Relaxed structures: P63/mmc Al5C3N(0001) on P4mm BaTiO3(100)

5 cells of Al5C3N(0001) on 3 of BaTiO3(100), with [1-100] along [011]; the film is strained by +2.5% and −1.7% in the plane and −0.1% along its normal. The learned potential PET-MAD placed the film on the substrate, for up to three pairs of terminations. DFT then relaxed up to 6 Å on each side of the interface, with the rest of the substrate held and the rest of the film rigid, and the same atoms of each slab alone.

The interface (50 Al, 15 Ba, 30 C, 10 N, 45 O and 15 Ti atoms), relaxed in r2SCAN+rVV10:
165
Lattice="3.9762 4.0379 0 -7.9523 4.0379 0 0 0 51.84" pbc="T T F"
O -1.995 1.968 6.536
O -5.971 6.006 6.536
O -1.995 6.006 6.536
Ba 0.01 0.02 6.581
Ba -3.967 4.058 6.581
Ba 0.01 4.058 6.581
O -0.008 1.98 8.447
Ti -1.972 2.074 8.429
Ti 2.004 2.074 8.429
O -5.966 3.969 8.439
O -1.99 3.969 8.439
O 1.986 3.969 8.439
O -3.985 6.018 8.447
O -0.009 6.018 8.447
Ti -1.972 6.112 8.429
Ba 0.004 0.014 10.486
O -1.99 1.972 10.476
Ba -3.973 4.052 10.486
Ba 0.004 4.052 10.486
O -5.966 6.01 10.476
O -1.99 6.01 10.476
O 0 1.974 12.447
Ti -1.988 2.087 12.447
Ti 1.988 2.087 12.447
O -5.964 3.953 12.447
O -1.988 3.953 12.447
O 1.988 3.953 12.447
O -3.976 6.012 12.447
O 0 6.012 12.447
Ti -1.988 6.125 12.447
Ba 0 0.013 14.435
O -1.988 1.974 14.435
Ba -3.976 4.051 14.435
Ba 0 4.051 14.435
O -5.964 6.012 14.435
O -1.988 6.012 14.435
O 0 1.974 16.423
Ti -1.988 2.087 16.423
Ti 1.988 2.087 16.423
O -5.964 3.953 16.423
O -1.988 3.953 16.423
O 1.988 3.953 16.423
O -3.976 6.012 16.423
O 0 6.012 16.423
Ti -1.988 6.125 16.423
Ba 0 0.013 18.411
O -1.988 1.974 18.411
Ba -3.976 4.051 18.411
Ba 0 4.051 18.411
O -5.964 6.012 18.411
O -1.988 6.012 18.411
O -0.017 1.966 20.431
Ti -1.96 2.08 20.416
Ti 2.039 2.095 20.384
O -2.012 3.948 20.424
O 1.992 3.937 20.355
O -5.977 3.952 20.424
O -3.999 6.004 20.421
O -0.045 6.013 20.353
Ti -1.942 6.133 20.392
Ba 0.006 4.025 22.228
O -2.099 1.882 22.324
O 2.018 2.076 22.427
O -1.921 6.034 22.422
Ba -4.044 4.083 22.48
Ba -3.912 8.007 22.478
O -0.119 2.149 24.144
O -1.847 3.888 24.162
Ti -2.035 1.947 24.366
O -3.943 2.238 24.444
Ti 1.65 2.163 24.366
O 2.193 4.078 24.445
Ti -1.835 5.655 24.378
O -6.057 4.435 24.613
O -3.602 5.957 24.613
Al -3.961 2.546 26.345
Al 2.498 4.052 26.348
Al -0.675 3.358 26.416
Al -6.279 4.609 26.482
Al -3.42 5.741 26.487
C -2.056 1.937 26.575
C -1.39 5.209 26.649
C 1.158 2.616 26.654
C -4.47 4.251 26.991
C -3.757 7.557 26.99
Al -2.082 1.924 28.624
Al 1.161 2.683 28.638
Al -1.339 5.217 28.634
Al -4.46 4.321 28.835
Al -3.695 7.593 28.833
C -0.763 3.247 29.596
C -3.927 2.401 29.705
C 2.382 4.075 29.707
C -6.336 4.882 29.773
C -3.131 5.661 29.773
Al -0.246 1.376 30.699
Al -2.588 3.758 30.697
Al 0.563 4.584 30.676
Al -5.044 6.184 30.727
Al -1.826 6.95 30.728
C -0.232 1.353 32.623
C -5.798 2.969 32.623
C -2.618 3.776 32.623
C 0.563 4.584 32.623
C -5.003 6.199 32.623
Al -3.957 2.4 32.912
Al -0.776 3.208 32.912
Al 2.405 4.015 32.912
Al -6.343 4.823 32.912
Al -3.162 5.631 32.912
Al -0.235 1.356 34.898
N -3.959 2.405 34.899
Al -5.802 2.971 34.898
N -0.778 3.213 34.899
Al -2.621 3.778 34.898
N 2.403 4.02 34.899
Al 0.56 4.586 34.898
N -6.344 4.828 34.899
N -3.163 5.636 34.899
Al -5.007 6.201 34.898
Al -3.958 2.406 36.885
Al -0.777 3.213 36.885
Al 2.404 4.021 36.885
Al -6.344 4.829 36.885
Al -3.163 5.636 36.885
C -0.233 1.359 37.175
C -5.8 2.975 37.175
C -2.619 3.782 37.175
C 0.562 4.59 37.175
C -5.005 6.205 37.175
Al -0.239 1.343 39.093
Al -5.806 2.959 39.093
Al -2.625 3.766 39.093
Al 0.556 4.574 39.093
Al -5.011 6.189 39.093
C -3.944 2.437 40.086
C -0.763 3.245 40.086
C 2.418 4.053 40.086
C -6.33 4.86 40.086
C -3.149 5.668 40.086
Al -2.082 1.92 41.075
Al 1.099 2.728 41.075
Al -4.468 4.343 41.075
Al -1.287 5.151 41.075
Al -3.673 7.574 41.075
C -2.087 1.906 42.987
C 1.094 2.713 42.987
C -4.473 4.329 42.987
C -1.292 5.136 42.987
C -3.678 7.559 42.987
Al -3.929 2.475 43.305
Al -0.748 3.283 43.305
Al 2.433 4.091 43.305
Al -6.315 4.898 43.305
Al -3.134 5.706 43.305
Al -2.085 1.911 45.191
Al 1.096 2.719 45.191
Al -4.47 4.334 45.191
Al -1.289 5.142 45.191
Al -3.675 7.564 45.191
N -3.928 2.472 45.33
N -0.747 3.28 45.33
N 2.434 4.087 45.33
N -6.314 4.895 45.33
N -3.133 5.702 45.33

The strained slab of P63/mmc Al5C3N(0001) alone (50 Al, 30 C and 10 N atoms), relaxed in r2SCAN+rVV10:
90
Lattice="3.9762 4.0379 0 -7.9523 4.0379 0 0 0 32" pbc="T T F"
Al -3.94 2.458 6.62
Al -0.759 3.266 6.62
Al 2.422 4.073 6.62
Al -6.325 4.881 6.62
Al -3.144 5.688 6.62
C -2.097 1.892 6.841
C 1.084 2.699 6.841
C -4.482 4.315 6.841
C -1.302 5.122 6.841
C -3.687 7.545 6.841
Al -2.089 1.912 8.778
Al 1.093 2.72 8.778
Al -4.474 4.335 8.778
Al -1.293 5.142 8.778
Al -3.679 7.565 8.778
C -3.949 2.428 9.779
C -0.768 3.236 9.779
C 2.413 4.043 9.779
C -6.335 4.851 9.779
C -3.154 5.659 9.779
Al -0.243 1.329 10.772
Al -2.629 3.751 10.772
Al 0.552 4.559 10.772
Al -5.015 6.174 10.772
Al -1.834 6.982 10.772
C -0.237 1.343 12.688
C -5.804 2.958 12.688
C -2.623 3.766 12.688
C 0.558 4.573 12.688
C -5.009 6.188 12.688
Al -3.963 2.39 12.977
Al -0.782 3.197 12.977
Al 2.399 4.005 12.977
Al -6.348 4.812 12.977
Al -3.167 5.62 12.977
Al -0.241 1.345 14.963
N -3.964 2.394 14.964
Al -5.807 2.96 14.963
N -0.783 3.202 14.964
Al -2.626 3.768 14.963
N 2.398 4.01 14.964
Al 0.555 4.575 14.963
N -6.35 4.817 14.964
N -3.169 5.625 14.964
Al -5.012 6.191 14.963
Al -3.964 2.395 16.95
Al -0.783 3.203 16.95
Al 2.398 4.011 16.95
Al -6.349 4.818 16.95
Al -3.168 5.626 16.95
C -0.239 1.349 17.24
C -5.805 2.964 17.24
C -2.624 3.772 17.24
C 0.556 4.579 17.24
C -5.01 6.194 17.24
Al -0.245 1.333 19.157
Al -2.631 3.756 19.157
Al 0.55 4.563 19.157
Al -5.016 6.178 19.157
Al -1.835 6.986 19.157
C -3.95 2.427 20.151
C -0.769 3.234 20.151
C 2.412 4.042 20.151
C -6.335 4.85 20.151
C -3.154 5.657 20.151
Al -2.088 1.91 21.14
Al 1.093 2.717 21.14
Al -4.473 4.333 21.14
Al -1.292 5.14 21.14
Al -3.678 7.563 21.14
C -2.093 1.895 23.052
C 1.088 2.703 23.052
C -4.479 4.318 23.052
C -1.298 5.126 23.052
C -3.683 7.548 23.052
Al -3.935 2.465 23.37
Al -0.754 3.272 23.37
Al 2.427 4.08 23.37
Al -6.32 4.888 23.37
Al -3.14 5.695 23.37
Al -2.09 1.901 25.256
Al 1.091 2.708 25.256
Al -4.476 4.323 25.256
Al -1.295 5.131 25.256
Al -3.681 7.554 25.256
N -3.934 2.462 25.394
N -0.753 3.269 25.394
N 2.428 4.077 25.394
N -6.319 4.884 25.394
N -3.138 5.692 25.394

The interface (50 Al, 15 Ba, 30 C, 10 N, 45 O and 15 Ti atoms), relaxed in r2SCAN+rVV10:
165
Lattice="3.9762 4.0379 0 -7.9523 4.0379 0 0 0 53.76" pbc="T T F"
O -1.995 1.968 7.448
O -5.971 6.006 7.448
O -1.995 6.006 7.448
Ba 0.01 0.02 7.493
Ba -3.967 4.058 7.493
Ba 0.01 4.058 7.493
Ti -1.972 2.074 9.341
Ti 2.004 2.074 9.341
Ti -1.972 6.112 9.341
O -0.008 1.98 9.358
O -5.966 3.969 9.351
O -1.99 3.969 9.351
O 1.986 3.969 9.351
O -3.985 6.018 9.358
O -0.009 6.018 9.358
Ba 0.004 0.014 11.398
O -1.99 1.972 11.388
Ba -3.973 4.052 11.398
Ba 0.004 4.052 11.398
O -5.966 6.01 11.388
O -1.99 6.01 11.388
O 0 1.974 13.358
Ti -1.988 2.087 13.358
Ti 1.988 2.087 13.358
O -5.964 3.953 13.358
O -1.988 3.953 13.358
O 1.988 3.953 13.358
O -3.976 6.012 13.358
O 0 6.012 13.358
Ti -1.988 6.125 13.358
Ba 0 0.013 15.347
O -1.988 1.974 15.347
Ba -3.976 4.051 15.347
Ba 0 4.051 15.347
O -5.964 6.012 15.347
O -1.988 6.012 15.347
O 0 1.974 17.335
Ti -1.988 2.087 17.335
Ti 1.988 2.087 17.335
O -5.964 3.953 17.335
O -1.988 3.953 17.335
O 1.988 3.953 17.335
O -3.976 6.012 17.335
O 0 6.012 17.335
Ti -1.988 6.125 17.335
Ba 0 0.013 19.323
O -1.988 1.974 19.323
Ba -3.976 4.051 19.323
Ba 0 4.051 19.323
O -5.964 6.012 19.323
O -1.988 6.012 19.323
O 0.019 1.956 21.34
Ti -2.031 2.079 21.288
Ti 1.93 2.077 21.297
O -1.953 3.933 21.34
O 1.996 3.93 21.349
O -5.954 3.971 21.251
O -3.935 6.026 21.342
O 0.042 6.006 21.261
Ti -2.015 6.161 21.29
Ba -3.964 4.047 23.11
O -6.006 5.902 23.34
O -1.824 6.154 23.259
Ba -0.084 0.071 23.439
O -2.089 1.954 23.352
Ba 0.079 3.965 23.422
O -2.111 4.151 24.998
O -3.842 5.907 24.979
Ti -1.944 6.073 25.195
Ti -2.178 2.401 25.265
Ti -5.591 5.826 25.267
O -6.166 3.929 25.437
O -0.051 5.785 25.45
O -0.464 2.083 25.583
O 2.088 3.504 25.581
N -2.605 2.854 27.42
Al -6.431 3.955 27.408
N -5.112 5.395 27.412
Al -0.035 5.535 27.41
N -1.938 6.076 27.361
Al -0.638 2.313 27.518
Al 2.319 3.348 27.507
N -0.224 0.476 27.652
N 0.496 3.778 27.656
Al -3.256 4.722 27.694
Al -2.629 2.849 29.487
Al -5.119 5.374 29.485
Al -1.86 6.155 29.507
Al -0.257 0.472 29.553
Al 0.497 3.747 29.556
C -3.228 4.75 29.746
C -6.361 3.938 29.849
C -0.813 2.329 29.876
C 2.344 3.159 29.877
C -0.049 5.603 29.852
Al -3.218 4.77 31.718
Al -0.817 2.351 31.773
Al 2.356 3.166 31.774
Al -6.372 3.965 31.763
Al -0.031 5.604 31.763
C -0.295 0.446 32.757
C -2.681 2.869 32.757
C 0.5 3.677 32.757
C -5.067 5.292 32.757
C -1.886 6.099 32.757
Al 1.024 1.776 33.749
Al -4.543 3.391 33.749
Al -1.362 4.198 33.749
Al 1.819 5.006 33.749
Al -3.747 6.621 33.749
C 1.032 1.794 35.667
C -4.535 3.409 35.667
C -1.354 4.216 35.667
C 1.827 5.024 35.667
C -3.74 6.639 35.667
Al -0.308 0.417 35.956
Al -2.694 2.84 35.956
Al 0.487 3.647 35.956
Al -5.08 5.263 35.956
Al -1.899 6.07 35.956
N -0.309 0.422 37.943
Al 1.029 1.796 37.944
N -2.695 2.845 37.943
Al -4.538 3.411 37.944
N 0.486 3.653 37.943
Al -1.357 4.219 37.944
Al 1.824 5.026 37.944
N -5.081 5.268 37.943
N -1.9 6.075 37.943
Al -3.743 6.641 37.944
Al -0.309 0.423 39.931
Al -2.695 2.846 39.931
Al 0.486 3.653 39.931
Al -5.08 5.268 39.931
Al -1.899 6.076 39.931
C 1.031 1.8 40.221
C -4.536 3.415 40.221
C -1.355 4.223 40.221
C 1.826 5.03 40.221
C -3.741 6.645 40.221
Al 1.026 1.793 42.135
Al -4.541 3.408 42.135
Al -1.36 4.215 42.135
Al 1.821 5.023 42.135
Al -3.746 6.638 42.135
C -0.292 0.465 43.118
C -2.678 2.888 43.118
C 0.503 3.696 43.118
C -5.063 5.311 43.118
C -1.883 6.118 43.118
Al -0.818 2.371 44.123
Al 2.363 3.179 44.123
Al -6.385 3.986 44.123
Al -3.204 4.794 44.123
Al -0.023 5.601 44.123
C -0.822 2.358 46.066
C 2.359 3.166 46.066
C -6.389 3.973 46.066
C -3.208 4.781 46.066
C -0.027 5.588 46.066
Al -0.279 0.501 46.301
Al -2.665 2.924 46.301
Al 0.516 3.732 46.301
Al -5.051 5.347 46.301
Al -1.87 6.154 46.301

The strained slab of P63/mmc Al5C3N(0001) alone (50 Al, 30 C and 10 N atoms), relaxed in r2SCAN+rVV10:
90
Lattice="3.9762 4.0379 0 -7.9523 4.0379 0 0 0 32" pbc="T T F"
N -0.275 0.495 6.612
N -2.66 2.918 6.612
N 0.52 3.726 6.612
N -5.046 5.341 6.612
N -1.865 6.149 6.612
Al -0.816 2.355 6.749
Al 2.364 3.163 6.749
Al -6.383 3.971 6.749
Al -3.202 4.778 6.749
Al -0.021 5.586 6.749
Al -0.276 0.494 8.63
Al -2.662 2.917 8.63
Al 0.519 3.725 8.63
Al -5.047 5.34 8.63
Al -1.866 6.147 8.63
C -0.82 2.348 8.94
C 2.361 3.155 8.941
C -6.387 3.963 8.94
C -3.206 4.77 8.94
C -0.025 5.578 8.94
Al -0.814 2.365 10.854
Al 2.367 3.173 10.854
Al -6.381 3.98 10.854
Al -3.2 4.788 10.854
Al -0.019 5.595 10.854
C -0.289 0.456 11.848
C -2.675 2.879 11.848
C 0.506 3.687 11.848
C -5.061 5.302 11.848
C -1.88 6.109 11.848
Al 1.03 1.786 12.841
Al -4.536 3.401 12.841
Al -1.355 4.209 12.841
Al 1.826 5.016 12.841
Al -3.741 6.631 12.841
C 1.038 1.804 14.758
C -4.529 3.419 14.758
C -1.348 4.226 14.758
C 1.833 5.034 14.758
C -3.733 6.649 14.758
Al -0.302 0.427 15.048
Al -2.688 2.85 15.048
Al 0.493 3.658 15.048
Al -5.073 5.273 15.048
Al -1.892 6.08 15.048
N -0.303 0.432 17.035
Al 1.035 1.806 17.035
N -2.689 2.855 17.035
Al -4.532 3.421 17.035
N 0.492 3.663 17.035
Al -1.351 4.229 17.035
Al 1.83 5.036 17.035
N -5.074 5.278 17.035
N -1.893 6.086 17.035
Al -3.736 6.652 17.035
Al -0.303 0.433 19.022
Al -2.688 2.856 19.022
Al 0.493 3.663 19.022
Al -5.074 5.279 19.022
Al -1.893 6.086 19.022
C 1.037 1.81 19.312
C -4.529 3.425 19.312
C -1.349 4.233 19.312
C 1.833 5.04 19.312
C -3.734 6.655 19.312
Al 1.032 1.803 21.226
Al -4.535 3.418 21.226
Al -1.354 4.226 21.226
Al 1.827 5.033 21.226
Al -3.739 6.648 21.226
C -0.286 0.475 22.21
C -2.671 2.898 22.21
C 0.51 3.706 22.21
C -5.057 5.321 22.21
C -1.876 6.128 22.21
Al -0.812 2.381 23.215
Al 2.369 3.189 23.215
Al -6.378 3.997 23.215
Al -3.198 4.804 23.215
Al -0.017 5.612 23.215
C -0.816 2.368 25.157
C 2.365 3.176 25.157
C -6.383 3.983 25.157
C -3.202 4.791 25.157
C -0.021 5.598 25.157
Al -0.273 0.512 25.393
Al -2.659 2.934 25.393
Al 0.522 3.742 25.393
Al -5.044 5.357 25.393
Al -1.863 6.165 25.393

The interface (50 Al, 15 Ba, 30 C, 10 N, 45 O and 15 Ti atoms), relaxed in r2SCAN+rVV10:
165
Lattice="3.9762 4.0379 0 -7.9523 4.0379 0 0 0 53.76" pbc="T T F"
O 0.096 1.929 7.291
O -5.917 3.887 7.313
O -1.941 3.887 7.313
O 2.035 3.887 7.313
O -3.88 5.967 7.291
O 0.096 5.967 7.291
Ti -2.064 2.096 7.423
Ti 1.912 2.096 7.423
Ti -2.064 6.134 7.423
Ba -3.995 4.047 9.224
Ba -0.019 4.047 9.224
Ba 3.957 4.047 9.224
O -1.966 1.966 9.304
O -5.942 6.004 9.304
O -1.965 6.004 9.304
O 0.048 1.962 11.291
Ti -2.057 2.101 11.309
Ti 1.919 2.101 11.309
O -5.945 3.935 11.294
O -1.969 3.935 11.294
O 2.007 3.935 11.294
O -3.928 6 11.291
O 0.048 6 11.291
Ti -2.057 6.139 11.309
Ba 0 0.013 13.277
O -1.988 1.974 13.277
Ba -3.976 4.051 13.277
Ba 0 4.051 13.277
O -5.964 6.012 13.277
O -1.988 6.012 13.277
O 0 1.974 15.265
Ti -1.988 2.087 15.265
Ti 1.988 2.087 15.265
O -5.964 3.953 15.265
O -1.988 3.953 15.265
O 1.988 3.953 15.265
O -3.976 6.012 15.265
O 0 6.012 15.265
Ti -1.988 6.125 15.265
Ba 0 0.013 17.253
O -1.988 1.974 17.253
Ba -3.976 4.051 17.253
Ba 0 4.051 17.253
O -5.964 6.012 17.253
O -1.988 6.012 17.253
O 0 1.974 19.241
Ti -1.988 2.087 19.241
Ti 1.988 2.087 19.241
O -5.964 3.953 19.241
O -1.988 3.953 19.241
O 1.988 3.953 19.241
O -3.976 6.012 19.241
O 0 6.012 19.241
Ti -1.988 6.125 19.241
Ba 0.006 0.015 21.218
O -2.003 1.991 21.242
Ba 0.013 4.044 21.209
Ba -3.978 4.056 21.209
O -5.968 6.005 21.184
O -1.977 6.005 21.241
O -0.052 1.976 23.216
Ti -1.962 2.084 23.22
O -5.979 3.926 23.215
O -1.998 3.963 23.217
O 1.997 4.003 23.234
O -3.953 6.025 23.228
O -0.011 6.01 23.224
Ti -1.961 6.111 23.222
Ti 2.026 2.097 23.256
O -5.993 5.979 25.034
Ba 0.024 4.032 25.078
Ba -3.98 4.053 25.075
Ba 0.023 0.028 25.197
O -2.052 2.11 25.336
O -1.885 5.967 25.33
Al -2.263 2.345 27.273
Al -1.656 5.763 27.274
C -2.881 4.282 27.809
C 0.261 5.128 27.809
C -0.478 1.907 28.017
Al 0.883 3.267 27.97
C -6.051 3.528 28.012
Al -4.731 4.928 27.959
C -5.229 6.781 28.128
Al -7.872 4.112 28.208
Al 0.281 5.325 29.745
Al -2.721 4.314 29.753
Al -0.56 2.018 29.933
Al -5.955 3.45 29.932
Al -5.273 6.736 30.036
C -2.345 2.483 30.88
C 0.83 3.258 30.91
C -7.902 4.052 30.884
C -4.702 4.846 30.901
C -1.507 5.672 30.878
Al -4.138 3.005 31.882
Al -0.976 3.834 31.879
Al 2.124 4.597 31.875
Al -6.62 5.344 31.887
Al -3.377 6.147 31.878
C -4.182 2.984 33.796
C -1.001 3.792 33.796
C 2.18 4.599 33.796
C -6.567 5.407 33.796
C -3.386 6.214 33.796
Al -2.34 2.416 34.085
Al 0.841 3.223 34.085
Al -7.907 4.031 34.085
Al -4.726 4.838 34.085
Al -1.545 5.646 34.085
N -2.342 2.421 36.072
Al -4.185 2.986 36.071
N 0.839 3.228 36.072
Al -1.004 3.794 36.071
N -7.908 4.036 36.072
Al 2.177 4.601 36.071
N -4.727 4.843 36.072
Al -6.571 5.409 36.071
N -1.546 5.651 36.072
Al -3.39 6.217 36.071
Al -2.341 2.421 38.058
Al 0.84 3.229 38.058
Al -7.908 4.037 38.058
Al -4.727 4.844 38.058
Al -1.546 5.652 38.058
C -4.183 2.99 38.348
C -1.002 3.798 38.348
C 2.179 4.605 38.348
C -6.569 5.413 38.348
C -3.388 6.22 38.348
Al -4.189 2.974 40.266
Al -1.008 3.782 40.266
Al 2.173 4.589 40.266
Al -6.575 5.397 40.266
Al -3.394 6.205 40.266
C -2.327 2.453 41.259
C 0.854 3.26 41.259
C -7.894 4.068 41.259
C -4.713 4.876 41.259
C -1.532 5.683 41.259
Al -0.466 1.936 42.248
Al -6.032 3.551 42.248
Al -2.851 4.359 42.248
Al 0.33 5.166 42.248
Al -5.237 6.781 42.248
C -0.47 1.921 44.16
C -6.037 3.537 44.16
C -2.856 4.344 44.16
C 0.325 5.152 44.16
C -5.242 6.767 44.16
Al -2.313 2.491 44.478
Al 0.869 3.299 44.478
Al -7.879 4.106 44.478
Al -4.698 4.914 44.478
Al -1.517 5.721 44.478
Al -0.468 1.927 46.364
Al -6.034 3.542 46.364
Al -2.853 4.349 46.364
Al 0.327 5.157 46.364
Al -5.239 6.772 46.364
N -2.311 2.487 46.502
N 0.87 3.295 46.502
N -7.878 4.103 46.502
N -4.697 4.91 46.502
N -1.516 5.718 46.502
